Relaxed structures from a DFT study of CCHCHCHCCHCHC adsorbed on Rh(111)

They can include metastable forms and reference structures, such as a clean host or a free molecule. Learned potentials proposed many of the starting structures, and made any amorphous part.

A slab (C8H5Rh64), relaxed in rev-vdW-DF2 with the first 32 atoms held:
77
Lattice="10.7803 0 0 -5.3901 9.336 0 0 0 22.5" pbc="T T F"
Rh 0 1.556 6
Rh 2.695 1.556 6
Rh 5.39 1.556 6
Rh 8.085 1.556 6
Rh -1.347 3.89 6
Rh 1.347 3.89 6
Rh 4.043 3.89 6
Rh 6.738 3.89 6
Rh -2.695 6.224 6
Rh 0 6.224 6
Rh 2.695 6.224 6
Rh 5.39 6.224 6
Rh -4.043 8.558 6
Rh -1.348 8.558 6
Rh 1.348 8.558 6
Rh 4.043 8.558 6
Rh 1.347 0.778 8.2
Rh 4.043 0.778 8.2
Rh 6.738 0.778 8.2
Rh 9.433 0.778 8.2
Rh 0 3.112 8.2
Rh 2.695 3.112 8.2
Rh 5.39 3.112 8.2
Rh 8.085 3.112 8.2
Rh -1.347 5.446 8.2
Rh 1.347 5.446 8.2
Rh 4.043 5.446 8.2
Rh 6.738 5.446 8.2
Rh -2.695 7.78 8.2
Rh 0 7.78 8.2
Rh 2.695 7.78 8.2
Rh 5.39 7.78 8.2
Rh 1.353 2.349 10.348
Rh 2.692 0.008 10.358
Rh 5.388 0.011 10.357
Rh -1.345 2.335 10.352
Rh 4.051 2.35 10.368
Rh 6.736 2.352 10.383
Rh -0.023 4.655 10.399
Rh 2.701 4.671 10.379
Rh 5.388 4.665 10.357
Rh 8.071 4.667 10.385
Rh -1.38 6.984 10.397
Rh 1.338 6.997 10.358
Rh 4.045 7 10.373
Rh 6.735 6.993 10.378
Rh 2.7 9.331 10.359
Rh 5.39 9.333 10.367
Rh 5.366 1.527 12.529
Rh 8.017 1.539 12.546
Rh 2.696 1.585 12.537
Rh 1.355 3.886 12.536
Rh 0.005 6.225 12.526
Rh 2.65 6.272 12.519
Rh 5.366 6.315 12.544
Rh 1.3 8.546 12.528
Rh -3.99 8.593 12.524
Rh -1.344 8.578 12.522
Rh 0.062 1.533 12.593
Rh -1.314 3.869 12.663
Rh 4.016 3.904 12.658
Rh 6.774 3.854 12.72
Rh -2.687 6.306 12.729
Rh 4.024 8.566 12.679
C 9.498 0.837 13.835
C 5.372 4.709 13.821
C 8.095 4.138 14.262
C 8.643 1.683 14.588
C 5.626 5.851 14.639
C -1.773 3.13 14.687
C -2.627 5.509 14.737
C 6.99 6.319 14.843
H 4.835 6.311 15.239
H 7.891 1.284 15.282
H -1.737 5.827 15.295
H -0.966 3.403 15.384
H -3.683 7.278 15.358

A slab (C8H5Rh64), relaxed in rev-vdW-DF2 with the first 32 atoms held:
77
Lattice="10.7803 0 0 -5.3901 9.336 0 0 0 22.5" pbc="T T F"
Rh 0 1.556 6
Rh 2.695 1.556 6
Rh 5.39 1.556 6
Rh 8.085 1.556 6
Rh -1.347 3.89 6
Rh 1.347 3.89 6
Rh 4.043 3.89 6
Rh 6.738 3.89 6
Rh -2.695 6.224 6
Rh 0 6.224 6
Rh 2.695 6.224 6
Rh 5.39 6.224 6
Rh -4.043 8.558 6
Rh -1.348 8.558 6
Rh 1.348 8.558 6
Rh 4.043 8.558 6
Rh 1.347 0.778 8.2
Rh 4.043 0.778 8.2
Rh 6.738 0.778 8.2
Rh 9.433 0.778 8.2
Rh 0 3.112 8.2
Rh 2.695 3.112 8.2
Rh 5.39 3.112 8.2
Rh 8.085 3.112 8.2
Rh -1.347 5.446 8.2
Rh 1.347 5.446 8.2
Rh 4.043 5.446 8.2
Rh 6.738 5.446 8.2
Rh -2.695 7.78 8.2
Rh 0 7.78 8.2
Rh 2.695 7.78 8.2
Rh 5.39 7.78 8.2
Rh 5.397 0.004 10.343
Rh 8.091 0.012 10.351
Rh 1.344 2.342 10.354
Rh 4.055 2.327 10.372
Rh 6.743 2.325 10.374
Rh -1.355 2.356 10.381
Rh -2.7 4.676 10.373
Rh -0.028 4.674 10.399
Rh 2.687 4.668 10.372
Rh 5.394 4.669 10.369
Rh -1.351 6.999 10.369
Rh 1.334 6.999 10.378
Rh 4.043 6.997 10.369
Rh 6.737 6.99 10.389
Rh -5.386 9.334 10.367
Rh -2.696 9.33 10.362
Rh 8.124 1.538 12.508
Rh 0.004 1.556 12.53
Rh 2.657 1.578 12.518
Rh 1.357 3.886 12.534
Rh 4 3.869 12.533
Rh 2.724 6.21 12.539
Rh 4.066 8.539 12.544
Rh -4.068 8.616 12.535
Rh -1.399 8.584 12.523
Rh 6.711 3.824 12.567
Rh 0.02 6.251 12.637
Rh 1.444 8.528 12.581
Rh 5.382 1.571 12.658
Rh -1.336 3.833 12.726
Rh 5.383 6.239 12.684
Rh -2.671 6.279 12.745
C 0.084 9.278 13.774
C 6.721 5.434 13.867
C -1.334 5.987 14.27
C -0.758 8.44 14.561
C 6.982 4.279 14.659
C -1.27 4.618 14.744
C -0.401 6.991 14.664
C 8.349 3.802 14.841
H 8.457 2.839 15.347
H 6.199 3.812 15.265
H -0.375 4.297 15.292
H -1.491 8.853 15.266
H 0.413 6.717 15.353

A slab (C8H5Rh64), relaxed in rev-vdW-DF2 with the first 32 atoms held:
77
Lattice="10.7803 0 0 -5.3901 9.336 0 0 0 22.5" pbc="T T F"
Rh 0 1.556 6
Rh 2.695 1.556 6
Rh 5.39 1.556 6
Rh 8.085 1.556 6
Rh -1.347 3.89 6
Rh 1.347 3.89 6
Rh 4.043 3.89 6
Rh 6.738 3.89 6
Rh -2.695 6.224 6
Rh 0 6.224 6
Rh 2.695 6.224 6
Rh 5.39 6.224 6
Rh -4.043 8.558 6
Rh -1.348 8.558 6
Rh 1.348 8.558 6
Rh 4.043 8.558 6
Rh 1.347 0.778 8.2
Rh 4.043 0.778 8.2
Rh 6.738 0.778 8.2
Rh 9.433 0.778 8.2
Rh 0 3.112 8.2
Rh 2.695 3.112 8.2
Rh 5.39 3.112 8.2
Rh 8.085 3.112 8.2
Rh -1.347 5.446 8.2
Rh 1.347 5.446 8.2
Rh 4.043 5.446 8.2
Rh 6.738 5.446 8.2
Rh -2.695 7.78 8.2
Rh 0 7.78 8.2
Rh 2.695 7.78 8.2
Rh 5.39 7.78 8.2
Rh -0.006 0.01 10.364
Rh 2.684 0.006 10.356
Rh 5.384 0.01 10.352
Rh 8.086 0.014 10.367
Rh -1.348 2.348 10.352
Rh 1.34 2.345 10.359
Rh 4.048 2.341 10.366
Rh 6.741 2.349 10.387
Rh -0.018 4.659 10.388
Rh 2.692 4.666 10.368
Rh 5.401 4.652 10.377
Rh 8.076 4.663 10.385
Rh -1.369 6.992 10.371
Rh 1.337 6.997 10.352
Rh 4.051 6.997 10.366
Rh 6.729 6.989 10.38
Rh 5.344 1.502 12.526
Rh 2.689 1.572 12.544
Rh 1.356 3.913 12.539
Rh 0.006 6.242 12.524
Rh 2.641 6.256 12.517
Rh 4.02 8.546 12.513
Rh -4.039 8.616 12.53
Rh -1.35 8.577 12.515
Rh 1.326 8.554 12.522
Rh 0.054 1.527 12.621
Rh 8.026 1.501 12.567
Rh 3.97 3.88 12.632
Rh -2.683 6.319 12.6
Rh 5.365 6.311 12.595
Rh -1.34 3.952 12.722
Rh 6.725 3.845 12.796
C -1.287 2.24 13.783
C 5.256 4.697 13.818
C 8.148 4.399 14.248
C 8.391 2.019 14.671
C -2.793 5.786 14.682
C 5.432 5.773 14.743
C 7.62 3.222 14.872
C 6.713 6.36 14.975
H -1.932 6.255 15.171
H 8.294 1.151 15.327
H 4.574 6.167 15.297
H -4.062 7.318 15.504
H 6.864 3.284 15.662

A slab (C8H5Rh64), relaxed in rev-vdW-DF2 with the first 32 atoms held:
77
Lattice="10.7803 0 0 -5.3901 9.336 0 0 0 22.5" pbc="T T F"
Rh 0 1.556 6
Rh 2.695 1.556 6
Rh 5.39 1.556 6
Rh 8.085 1.556 6
Rh -1.347 3.89 6
Rh 1.347 3.89 6
Rh 4.043 3.89 6
Rh 6.738 3.89 6
Rh -2.695 6.224 6
Rh 0 6.224 6
Rh 2.695 6.224 6
Rh 5.39 6.224 6
Rh -4.043 8.558 6
Rh -1.348 8.558 6
Rh 1.348 8.558 6
Rh 4.043 8.558 6
Rh 1.347 0.778 8.2
Rh 4.043 0.778 8.2
Rh 6.738 0.778 8.2
Rh 9.433 0.778 8.2
Rh 0 3.112 8.2
Rh 2.695 3.112 8.2
Rh 5.39 3.112 8.2
Rh 8.085 3.112 8.2
Rh -1.347 5.446 8.2
Rh 1.347 5.446 8.2
Rh 4.043 5.446 8.2
Rh 6.738 5.446 8.2
Rh -2.695 7.78 8.2
Rh 0 7.78 8.2
Rh 2.695 7.78 8.2
Rh 5.39 7.78 8.2
Rh 2.693 0.007 10.381
Rh 5.383 0.016 10.378
Rh 8.074 -0.001 10.354
Rh 10.779 -0.001 10.377
Rh 1.352 2.344 10.383
Rh 4.039 2.346 10.363
Rh 6.721 2.331 10.361
Rh 9.432 2.329 10.366
Rh 0.027 4.651 10.391
Rh 2.696 4.671 10.369
Rh 5.383 4.664 10.372
Rh 8.083 4.664 10.358
Rh -1.338 7.007 10.356
Rh 1.341 7.007 10.354
Rh 4.034 7.006 10.363
Rh 6.732 7.007 10.369
Rh 8.064 1.536 12.542
Rh -0.059 1.583 12.532
Rh -1.353 3.884 12.532
Rh 6.813 3.864 12.522
Rh -2.624 6.199 12.527
Rh -0.003 6.238 12.52
Rh -1.37 8.519 12.522
Rh 1.343 8.556 12.533
Rh 2.616 1.51 12.56
Rh 5.516 6.149 12.587
Rh 2.671 6.234 12.566
Rh 3.993 8.589 12.64
Rh 5.399 1.539 12.662
Rh 4.058 3.967 12.666
Rh -4.065 8.555 12.685
Rh 1.291 3.887 12.78
C 4.012 2.338 13.788
C 5.266 7.74 13.82
C 3.252 5.245 14.199
C 2.9 2.113 14.649
C 2.054 4.557 14.7
C 1.879 3.144 14.841
C 5.354 6.648 14.754
C 4.443 5.565 14.923
H 1.331 5.185 15.235
H 2.865 1.24 15.309
H 1.002 2.825 15.413
H 6.242 6.616 15.396
H 4.724 4.852 15.714

A slab (C8H5Rh64), relaxed in rev-vdW-DF2 with the first 32 atoms held:
77
Lattice="10.7803 0 0 -5.3901 9.336 0 0 0 22.5" pbc="T T F"
Rh 0 1.556 6
Rh 2.695 1.556 6
Rh 5.39 1.556 6
Rh 8.085 1.556 6
Rh -1.347 3.89 6
Rh 1.347 3.89 6
Rh 4.043 3.89 6
Rh 6.738 3.89 6
Rh -2.695 6.224 6
Rh 0 6.224 6
Rh 2.695 6.224 6
Rh 5.39 6.224 6
Rh -4.043 8.558 6
Rh -1.348 8.558 6
Rh 1.348 8.558 6
Rh 4.043 8.558 6
Rh 1.347 0.778 8.2
Rh 4.043 0.778 8.2
Rh 6.738 0.778 8.2
Rh 9.433 0.778 8.2
Rh 0 3.112 8.2
Rh 2.695 3.112 8.2
Rh 5.39 3.112 8.2
Rh 8.085 3.112 8.2
Rh -1.347 5.446 8.2
Rh 1.347 5.446 8.2
Rh 4.043 5.446 8.2
Rh 6.738 5.446 8.2
Rh -2.695 7.78 8.2
Rh 0 7.78 8.2
Rh 2.695 7.78 8.2
Rh 5.39 7.78 8.2
Rh 2.698 0.012 10.372
Rh 5.379 0.018 10.407
Rh 8.07 0.012 10.374
Rh 10.775 0.007 10.353
Rh 1.347 2.337 10.375
Rh 4.046 2.336 10.376
Rh 6.729 2.341 10.378
Rh 9.424 2.342 10.358
Rh -0.001 4.664 10.358
Rh 2.694 4.661 10.363
Rh 5.38 4.654 10.382
Rh 8.077 4.664 10.376
Rh -1.36 6.998 10.36
Rh 1.335 7.006 10.358
Rh 4.033 6.998 10.356
Rh 6.734 6.999 10.359
Rh 0.013 1.534 12.523
Rh 1.295 3.917 12.52
Rh -0.025 6.228 12.525
Rh 2.679 6.227 12.52
Rh -2.727 6.277 12.53
Rh 5.375 6.254 12.524
Rh -4.086 8.543 12.516
Rh 1.401 8.497 12.534
Rh 4.045 8.551 12.522
Rh 8.117 1.485 12.598
Rh 2.62 1.594 12.63
Rh -1.324 3.929 12.627
Rh 3.995 3.945 12.585
Rh -1.334 8.499 12.645
Rh 6.692 3.942 12.742
Rh 5.447 1.509 12.824
C 3.971 0.664 13.848
C 8.186 3.146 13.823
C 5.63 3.065 14.257
C 7.813 2.074 14.689
C 4.333 3.598 14.675
C 3.113 1.35 14.76
C 6.376 2.005 14.87
C 3.21 2.761 14.966
H 4.333 4.584 15.154
H 2.349 0.797 15.314
H 8.502 1.554 15.36
H 2.371 3.233 15.488
H 5.943 1.391 15.666
